Relaxed structures from a DFT study of W at the coincidence interface of Rh(111) with β-Si3N4(0001)

They can include metastable forms and reference structures, such as a clean host or a free molecule. Learned potentials proposed many of the starting structures, and made any amorphous part.

A slab (N96Rh125Si72W), relaxed in r2SCAN with the first 67 atoms held:
294
Lattice="13.4368 0 0 -6.7184 11.6366 0 0 0 34" pbc="T T F"
N 11.208 1.063 15.329
N 2.041 1.396 15.323
N 6.912 1.42 15.329
N 4.489 4.951 15.323
N 0.187 5.293 15.323
N 8.804 5.268 15.328
N -2.246 8.872 15.328
N 6.876 9.137 15.328
N 2.033 9.157 15.329
Si 5.164 1.599 15.392
Si -1.199 2.487 15.392
Si 9.484 3.669 15.429
Si -1.53 5.523 15.445
Si 5.546 6.323 15.445
Si 2.751 7.554 15.392
Si 5.152 9.348 15.429
Si -1.201 10.26 15.429
Si -4.018 11.432 15.445
N -2.229 3.907 15.501
N 4.496 7.736 15.501
N -2.269 11.634 15.501
N 2.239 3.88 16.629
N 8.957 0.001 16.717
Si 1.521 2.249 16.732
N -0.155 2.424 16.71
N 4.697 2.535 16.71
Si 4.01 4.074 16.732
Si 1.185 5.317 16.732
N 2.175 6.682 16.71
N -4.48 7.759 16.713
Si 10.708 0.245 16.761
Si 7.87 1.396 16.761
N 9.006 2.753 16.848
Si 8.342 6.039 16.802
N 6.59 6.101 16.846
N -1.86 6.539 16.846
Si -2.683 8.087 16.802
Si 7.775 9.151 16.802
Si 1.574 9.999 16.761
N 4.597 10.22 16.848
N -0.169 10.304 16.848
N -4.733 10.638 16.846
Rh 6.217 4.757 18.527
Rh -0.51 6.887 18.527
Rh -5.709 11.633 18.527
Rh 10.272 2.327 18.563
Rh 8.904 4.658 18.646
Rh -1.767 9.263 18.646
Rh 3.595 9.336 18.563
Rh 6.298 9.356 18.646
Rh -0.433 11.614 18.563
Rh -0.466 2.344 18.696
Rh 4.921 2.306 18.696
Rh 2.261 6.99 18.696
Rh 3.647 0.03 18.823
Rh 8.957 0.001 18.842
Rh 11.728 0.05 18.779
Rh 7.529 2.376 18.779
Rh -1.799 4.586 18.823
Rh -3.114 6.835 18.813
Rh 4.869 7.025 18.823
Rh 7.474 7.038 18.813
Rh 0.896 9.214 18.779
Rh -4.362 9.404 18.813
Rh 2.267 2.317 18.878
Rh 0.871 4.637 18.878
Rh 3.578 4.686 18.878
N -2.211 3.909 6.519
N 4.48 7.774 6.475
N -2.226 11.537 6.468
Si 2.693 7.483 6.588
W 0.283 8.094 6.551
Si -1.115 10.076 6.585
N 11.188 1.054 6.697
N 2.039 1.379 6.713
N 6.917 1.381 6.708
N 4.457 4.958 6.685
N 8.78 5.327 6.686
N 6.93 9.202 6.714
N 0.084 5.834 6.79
N -1.837 8.503 6.832
Si 5.328 1.368 6.93
Si 9.506 3.925 6.946
Si 5.291 6.307 6.926
N 1.897 9.047 6.895
Si 2.833 0.003 6.953
Si 12.007 2.401 6.954
Si -1.487 5.409 7.015
Si 5.346 9.181 6.961
Si 1.536 2.268 8.047
N 2.183 3.905 8.006
Si 3.959 4.074 8.024
N 8.978 0.027 8.089
Si 10.72 0.189 8.068
Si 7.914 1.426 8.055
N 4.641 2.409 8.122
N -0.234 2.552 8.148
Si 1.198 5.364 8.095
Si 8.252 6.168 8.056
N 6.49 6.383 8.145
N -4.471 7.777 8.062
Si -2.733 7.912 8.15
Si 7.92 9.185 8.067
N 9 2.841 8.151
N 2.311 6.699 8.173
Si 1.551 10.1 8.201
N -0.208 10.203 8.167
N 4.638 10.172 8.16
N -4.387 10.553 8.166
N -2.201 6.234 8.289
N 4.492 0.006 9.551
N 11.245 0.986 9.58
N 1.967 1.417 9.571
N 6.963 1.473 9.573
Si 5.209 1.622 9.607
Si -1.208 2.433 9.636
Si 9.416 3.709 9.638
N 11.183 3.852 9.596
N 4.501 4.863 9.556
N 0.214 5.342 9.586
N 8.669 5.295 9.579
Si 5.513 6.304 9.619
Si 2.741 7.585 9.595
N 4.501 7.751 9.56
N -2.226 8.76 9.613
N 2.023 9.194 9.627
N 6.962 9.236 9.584
Si 5.21 9.366 9.634
Si -1.207 10.187 9.603
Si -3.987 11.461 9.63
Si -1.539 5.461 9.701
N 8.957 0.005 11.03
Si 10.706 0.181 11.027
Si 7.92 1.42 11.025
Si 1.531 2.273 11.02
N -0.222 2.453 11.049
N 4.706 2.459 11.036
N 2.237 3.882 11.007
Si 3.986 4.066 11.011
Si 1.207 5.308 11.025
Si 8.238 6.15 11.03
N 2.236 6.737 11.037
N 8.95 7.756 11.032
Si 7.921 9.182 11.03
N 8.947 2.85 11.061
N -2.024 6.336 11.102
N 6.488 6.32 11.055
Si -2.744 7.948 11.056
Si 1.527 10.034 11.056
N -0.229 10.205 11.054
N 4.71 10.213 11.06
N -4.479 10.609 11.059
N 4.475 0.001 12.507
N 11.215 1.023 12.469
N 1.998 1.411 12.466
N 6.94 1.443 12.468
Si 5.186 1.609 12.488
Si -1.203 2.459 12.498
Si 9.45 3.693 12.514
N -2.239 3.881 12.52
N 4.498 4.902 12.461
N 0.223 5.327 12.471
N 8.717 5.29 12.475
Si -1.528 5.492 12.544
Si 5.518 6.335 12.513
Si 2.731 7.569 12.49
N 4.481 7.756 12.509
N -2.228 8.79 12.488
N 1.997 9.172 12.488
N 6.94 9.2 12.476
Si 5.19 9.362 12.512
Si -1.204 10.222 12.507
Si -3.992 11.446 12.518
N 8.956 0.002 13.936
Si 10.705 0.184 13.913
Si 7.921 1.424 13.912
Si 1.526 2.269 13.909
N -0.224 2.452 13.922
N 4.708 2.458 13.918
N 2.24 3.879 13.915
Si 3.993 4.067 13.906
Si 1.205 5.304 13.911
Si 8.256 6.144 13.924
N 2.238 6.727 13.921
N 8.955 7.758 13.941
Si -2.736 7.962 13.932
Si 7.909 9.171 13.925
Si 1.521 10.033 13.921
N 8.961 2.843 13.953
N 6.506 6.317 13.956
N -2.01 6.36 13.972
N -0.227 10.223 13.953
N 4.698 10.213 13.953
N -4.503 10.601 13.959
Rh 11.618 1.544 20.849
Rh 2.249 8.556 20.849
Rh 0.89 1.524 20.922
Rh 6.286 1.526 20.85
Rh 4.948 3.885 20.922
Rh 0.877 6.218 20.921
Rh 8.921 6.186 20.914
Rh -3.104 8.508 20.913
Rh 4.916 8.554 20.949
Rh 7.617 8.569 20.913
Rh 3.631 1.54 20.979
Rh 8.952 1.556 20.959
Rh -0.479 3.837 20.98
Rh 2.238 3.872 21.031
Rh 7.598 3.89 20.963
Rh 10.286 3.852 20.952
Rh -1.786 6.184 20.963
Rh 3.565 6.249 20.98
Rh 6.25 6.205 20.964
Rh -0.453 8.508 20.964
Rh 0.889 10.849 20.958
Rh -4.467 10.873 20.963
Rh -1.767 10.855 20.953
Rh 3.593 10.857 20.961
Rh 6.292 10.863 20.966
Rh -0.441 0.772 23.133
Rh 2.244 0.773 23.149
Rh 4.942 0.772 23.14
Rh 7.616 0.775 23.129
Rh 10.303 0.767 23.128
Rh 6.266 3.104 23.133
Rh 8.947 3.105 23.143
Rh 11.637 3.083 23.143
Rh -0.449 5.42 23.149
Rh 4.921 5.428 23.149
Rh 10.289 5.416 23.131
Rh 0.89 7.746 23.134
Rh 3.574 7.767 23.14
Rh 6.268 7.768 23.129
Rh 8.957 7.752 23.093
Rh -3.122 10.074 23.132
Rh -0.45 10.068 23.144
Rh 2.234 10.079 23.13
Rh 4.938 10.086 23.145
Rh 0.886 3.099 23.166
Rh 3.585 3.09 23.167
Rh 2.244 5.433 23.165
Rh 7.595 5.434 23.152
Rh -1.791 7.733 23.152
Rh -5.806 10.091 23.155
Rh -0.458 2.318 25.312
Rh 2.241 2.321 25.338
Rh 4.934 2.316 25.312
Rh 7.611 2.317 25.323
Rh 10.294 2.318 25.304
Rh -1.798 4.644 25.324
Rh 0.894 4.646 25.338
Rh 3.58 4.65 25.336
Rh 6.268 4.643 25.323
Rh 8.953 4.648 25.319
Rh -3.144 6.972 25.298
Rh -0.443 6.977 25.323
Rh 2.241 6.987 25.311
Rh 4.925 6.983 25.324
Rh 7.614 6.986 25.297
Rh -4.472 9.298 25.3
Rh -1.789 9.3 25.32
Rh 0.9 9.304 25.324
Rh 3.584 9.31 25.304
Rh 6.272 9.305 25.32
Rh -5.828 11.635 25.324
Rh -3.129 11.627 25.324
Rh -0.444 11.628 25.304
Rh 2.239 11.63 25.312
Rh 4.924 11.635 25.324
Rh 0.895 1.548 27.476
Rh 3.587 1.544 27.479
Rh 6.271 1.544 27.471
Rh 8.955 1.545 27.47
Rh 11.64 1.551 27.471
Rh -0.455 3.874 27.481
Rh 2.239 3.876 27.492
Rh 4.927 3.875 27.475
Rh 7.612 3.878 27.478
Rh 10.298 3.877 27.475
Rh -1.791 6.205 27.46
Rh 0.896 6.205 27.474
Rh 3.584 6.209 27.479
Rh 6.272 6.202 27.46
Rh 8.956 6.206 27.46
Rh -3.139 8.528 27.462
Rh -0.449 8.528 27.479
Rh 2.243 8.533 27.471
Rh 4.927 8.532 27.475
Rh 7.617 8.529 27.463
Rh -4.483 10.858 27.462
Rh -1.791 10.856 27.476
Rh 0.899 10.858 27.471
Rh 3.581 10.862 27.472
Rh 6.271 10.859 27.478

A slab (N96Rh124Si72W), relaxed in r2SCAN with the first 67 atoms held:
293
Lattice="13.4368 0 0 -6.7184 11.6366 0 0 0 34" pbc="T T F"
N 11.208 1.063 15.329
N 2.041 1.396 15.323
N 6.912 1.42 15.329
N 4.489 4.951 15.323
N 0.187 5.293 15.323
N 8.804 5.268 15.328
N -2.246 8.872 15.328
N 6.876 9.137 15.328
N 2.033 9.157 15.329
Si 5.164 1.599 15.392
Si -1.199 2.487 15.392
Si 9.484 3.669 15.429
Si -1.53 5.523 15.445
Si 5.546 6.323 15.445
Si 2.751 7.554 15.392
Si 5.152 9.348 15.429
Si -1.201 10.26 15.429
Si -4.018 11.432 15.445
N -2.229 3.907 15.501
N 4.496 7.736 15.501
N -2.269 11.634 15.501
N 2.239 3.88 16.629
N 8.957 0.001 16.717
Si 1.521 2.249 16.732
N -0.155 2.424 16.71
N 4.697 2.535 16.71
Si 4.01 4.074 16.732
Si 1.185 5.317 16.732
N 2.175 6.682 16.71
N -4.48 7.759 16.713
Si 10.708 0.245 16.761
Si 7.87 1.396 16.761
N 9.006 2.753 16.848
Si 8.342 6.039 16.802
N 6.59 6.101 16.846
N -1.86 6.539 16.846
Si -2.683 8.087 16.802
Si 7.775 9.151 16.802
Si 1.574 9.999 16.761
N 4.597 10.22 16.848
N -0.169 10.304 16.848
N -4.733 10.638 16.846
Rh 6.217 4.757 18.527
Rh -0.51 6.887 18.527
Rh -5.709 11.633 18.527
Rh 10.272 2.327 18.563
Rh 8.904 4.658 18.646
Rh -1.767 9.263 18.646
Rh 3.595 9.336 18.563
Rh 6.298 9.356 18.646
Rh -0.433 11.614 18.563
Rh -0.466 2.344 18.696
Rh 4.921 2.306 18.696
Rh 2.261 6.99 18.696
Rh 3.647 0.03 18.823
Rh 8.957 0.001 18.842
Rh 11.728 0.05 18.779
Rh 7.529 2.376 18.779
Rh -1.799 4.586 18.823
Rh -3.114 6.835 18.813
Rh 4.869 7.025 18.823
Rh 7.474 7.038 18.813
Rh 0.896 9.214 18.779
Rh -4.362 9.404 18.813
Rh 2.267 2.317 18.878
Rh 0.871 4.637 18.878
Rh 3.578 4.686 18.878
N 4.478 -0.001 6.502
N 11.195 3.881 6.502
N 4.48 7.76 6.502
N 11.188 1.04 6.701
N 2.023 1.425 6.703
N 6.942 1.414 6.701
N 4.473 4.921 6.703
N 0.22 5.294 6.703
N 8.741 5.308 6.708
N -2.248 8.797 6.708
N 2.022 9.186 6.701
N 6.942 9.172 6.708
Si 5.36 1.446 6.943
Si 12.006 2.394 6.943
Si 2.786 7.801 6.943
Si 2.786 0.04 6.952
Si 9.504 3.922 6.951
Si -1.36 5.326 6.952
Si 5.29 6.275 6.952
Si 5.361 9.204 6.951
Si -1.43 10.151 6.951
N 8.957 0.001 8.094
Si 10.697 0.184 8.064
Si 7.928 1.417 8.064
Si 1.528 2.28 8.064
N 2.239 3.88 8.095
Si 3.98 4.064 8.064
Si 1.209 5.296 8.064
Si 8.245 6.16 8.071
N -4.48 7.759 8.102
Si -2.74 7.942 8.071
Si 7.928 9.175 8.071
Si 1.527 10.039 8.064
N 4.666 2.421 8.159
N -0.239 2.507 8.159
N 9.007 2.833 8.166
N -2.053 6.3 8.169
N 6.48 6.387 8.169
N 2.289 6.712 8.159
N 4.667 10.179 8.166
N -0.239 10.265 8.166
N -4.429 10.59 8.169
N 4.478 0.001 9.573
N 11.224 0.995 9.583
N 1.966 1.418 9.584
N 6.963 1.468 9.583
Si 5.214 1.614 9.627
Si -1.211 2.436 9.627
Si 9.432 3.711 9.636
N -2.241 3.88 9.573
N 4.507 4.875 9.584
N 0.243 5.346 9.584
N 8.684 5.298 9.59
Si -1.506 5.494 9.639
Si 5.508 6.316 9.639
Si 2.713 7.59 9.627
N 4.478 7.759 9.573
N -2.212 8.753 9.59
N 1.965 9.178 9.583
N 6.962 9.225 9.59
Si 5.214 9.372 9.636
Si -1.211 10.194 9.637
Si -4.005 11.467 9.639
N 8.957 0.001 11.035
Si 10.702 0.186 11.024
Si 7.925 1.42 11.024
Si 1.527 2.274 11.025
N 2.239 3.88 11.038
Si 3.985 4.067 11.025
Si 1.204 5.299 11.025
Si 8.246 6.154 11.033
N -4.479 7.759 11.044
Si -2.735 7.946 11.033
Si 7.923 9.177 11.033
Si 1.526 10.035 11.024
N -0.227 2.452 11.05
N 4.707 2.458 11.05
N 8.955 2.85 11.064
N -2.011 6.339 11.067
N 6.493 6.331 11.067
N 2.235 6.73 11.05
N -0.227 10.211 11.064
N 4.708 10.216 11.064
N -4.484 10.606 11.067
N 4.475 -0.001 12.518
N 11.213 1.025 12.472
N 1.995 1.408 12.473
N 6.943 1.444 12.472
Si 5.189 1.607 12.495
Si -1.205 2.461 12.495
Si 9.451 3.693 12.513
N -2.24 3.884 12.518
N 4.5 4.905 12.473
N 0.22 5.326 12.473
N 8.72 5.292 12.48
Si -1.53 5.494 12.52
Si 5.521 6.337 12.52
Si 2.732 7.572 12.495
N 4.481 7.757 12.518
N -2.224 8.787 12.48
N 1.998 9.173 12.472
N 6.939 9.198 12.48
Si 5.189 9.364 12.513
Si -1.205 10.22 12.513
Si -3.993 11.446 12.52
N 8.957 0.001 13.941
Si 10.705 0.185 13.911
Si 7.924 1.423 13.911
Si 1.523 2.269 13.908
N -0.227 2.452 13.924
N 4.707 2.458 13.924
N 2.239 3.88 13.928
Si 3.992 4.066 13.908
Si 1.202 5.305 13.908
Si 8.258 6.146 13.924
N 2.235 6.729 13.924
N -4.48 7.759 13.948
Si -2.733 7.96 13.924
Si 7.91 9.171 13.924
Si 1.524 10.032 13.911
N 8.961 2.843 13.957
N 6.509 6.319 13.964
N -2.008 6.358 13.964
N -0.225 10.22 13.956
N 4.698 10.213 13.956
N -4.502 10.6 13.964
Rh 6.294 1.529 20.839
Rh 2.249 8.556 20.85
Rh 0.875 1.528 20.907
Rh 11.616 1.546 20.85
Rh 4.945 3.881 20.925
Rh 0.876 6.218 20.92
Rh 8.921 6.186 20.917
Rh -3.101 8.495 20.897
Rh 4.916 8.554 20.949
Rh 7.619 8.571 20.913
Rh 3.63 1.536 20.983
Rh 8.952 1.555 20.961
Rh -0.478 3.837 20.981
Rh 2.238 3.869 21.035
Rh 7.596 3.888 20.965
Rh 10.286 3.854 20.956
Rh -1.786 6.184 20.965
Rh 3.564 6.249 20.98
Rh 6.25 6.203 20.962
Rh -0.454 8.51 20.967
Rh 0.887 10.849 20.96
Rh -4.466 10.877 20.967
Rh -1.77 10.856 20.958
Rh 3.593 10.857 20.959
Rh 6.293 10.863 20.968
Rh -0.436 0.772 23.137
Rh 7.612 0.775 23.135
Rh 10.303 0.768 23.126
Rh 6.265 3.102 23.14
Rh 8.944 3.103 23.146
Rh 11.64 3.081 23.146
Rh -0.449 5.419 23.147
Rh 10.29 5.421 23.133
Rh 0.888 7.746 23.136
Rh -4.477 7.756 23.097
Rh 3.574 7.766 23.14
Rh 6.271 7.768 23.13
Rh -3.124 10.09 23.144
Rh -0.448 10.067 23.144
Rh 2.233 10.081 23.13
Rh 4.94 10.087 23.146
Rh 2.256 0.767 23.164
Rh 4.93 0.764 23.155
Rh 0.889 3.096 23.172
Rh 3.586 3.09 23.166
Rh 2.244 5.431 23.167
Rh 4.922 5.426 23.151
Rh 7.596 5.434 23.15
Rh -1.792 7.738 23.157
Rh -5.807 10.091 23.154
Rh 11.625 0.001 25.321
Rh -0.454 2.315 25.316
Rh 2.253 2.303 25.345
Rh 4.925 2.297 25.319
Rh 7.609 2.314 25.327
Rh 10.295 2.321 25.304
Rh -1.801 4.643 25.322
Rh 3.581 4.647 25.335
Rh 8.957 4.647 25.318
Rh 0.883 4.661 25.337
Rh 6.28 4.658 25.322
Rh -3.144 6.976 25.301
Rh -0.435 6.963 25.321
Rh 2.243 6.988 25.311
Rh 4.925 6.984 25.325
Rh 7.607 6.972 25.296
Rh -4.461 9.319 25.305
Rh -1.799 9.32 25.324
Rh 0.899 9.307 25.322
Rh 3.585 9.309 25.305
Rh 6.276 9.309 25.318
Rh -5.806 11.635 25.328
Rh -0.462 11.626 25.31
Rh 2.259 11.631 25.31
W -3.128 11.63 25.402
Rh 0.894 1.548 27.491
Rh 3.589 1.533 27.5
Rh 6.275 1.544 27.49
Rh 8.954 1.545 27.468
Rh 11.643 1.551 27.47
Rh -0.452 3.873 27.478
Rh 2.235 3.889 27.487
Rh 4.931 3.888 27.47
Rh 7.61 3.876 27.475
Rh 10.299 3.878 27.475
Rh -1.79 6.209 27.456
Rh 0.898 6.206 27.477
Rh 3.585 6.204 27.478
Rh 6.272 6.204 27.464
Rh 8.957 6.21 27.457
Rh -3.138 8.528 27.474
Rh -0.439 8.521 27.474
Rh 2.242 8.534 27.469
Rh 4.93 8.534 27.474
Rh 7.609 8.52 27.458
Rh -4.473 10.863 27.484
Rh -1.798 10.862 27.494
Rh 0.915 10.857 27.466
Rh 3.583 10.861 27.477
Rh 6.258 10.859 27.471
